Relaxed point defects in MgZnTe2 (I-42d)

Each is one defect in a periodic cell, named by the atoms that it adds and removes. Nearby atoms may have rearranged, and its site needn't be the most stable one. Unless it was free, the lattice is the bulk crystal's, which may come from another functional.

One Te vacancy (Mg16Te31Zn16), relaxed in r2SCAN+rVV10:
63
Lattice="-12.5758 0 0 0 -12.5758 0 18.8637 18.8637 12.423" pbc="T T T"
Mg -12.29 -12.19 0.112
Mg -6.39 -6.367 0.056
Zn -10.207 -9.857 0.404
Te -8.187 -8.022 1.474
Te -1.642 -7.886 1.521
Te -4.565 -4.733 1.502
Te 1.68 -4.739 1.545
Te -7.95 -1.585 1.513
Te -1.561 -1.431 1.453
Te -4.593 1.582 1.537
Mg 0.316 3.019 2.677
Mg -0.032 -3.143 3.024
Mg -6.329 3.188 3.006
Zn -3.115 -6.311 3.079
Zn 3.184 -6.336 3.08
Mg -6.224 -3.159 3.089
Zn -3.072 0.024 3.064
Zn 3.485 -0.368 3.462
Te -1.4 1.525 4.477
Te -1.565 -4.829 4.631
Te 4.712 -4.821 4.629
Te -4.677 -1.41 4.628
Te -4.726 4.82 4.608
Te 1.545 4.765 4.556
Te 1.526 -1.496 4.682
Te 4.747 1.504 4.687
Mg -3.076 3.119 6.09
Mg -3.149 -3.143 6.192
Zn 6.345 0.025 6.245
Zn -0.035 0.059 6.208
Mg 3.098 3.174 6.218
Zn -0.003 6.237 6.162
Zn 6.307 6.308 6.177
Mg 3.108 9.366 6.253
Te 4.833 4.74 7.732
Te 11.104 4.693 7.734
Te 4.808 11.023 7.722
Te 11.103 11.018 7.75
Te 1.444 1.579 7.778
Te 7.803 1.621 7.767
Te 1.383 7.824 7.806
Te 7.737 7.872 7.75
Zn 12.554 3.149 9.33
Zn 6.308 3.216 9.318
Mg 3.152 6.285 9.333
Mg 9.458 6.303 9.306
Zn 6.268 9.479 9.296
Mg 3.122 12.565 9.33
Zn 12.436 9.39 9.399
Mg 9.412 12.544 9.359
Te 4.713 14.308 10.827
Te 14.119 4.624 10.881
Te 7.843 4.705 10.927
Te 4.741 7.989 10.869
Te 7.833 10.844 10.895
Te 14.092 10.875 10.869
Te 10.989 14.264 10.894
Te 10.784 8.03 11.01
Mg 12.538 6.383 12.368
Zn 15.718 9.449 12.396
Mg 6.27 12.592 12.359
Zn 9.368 15.71 12.406
Zn 15.766 15.791 12.409
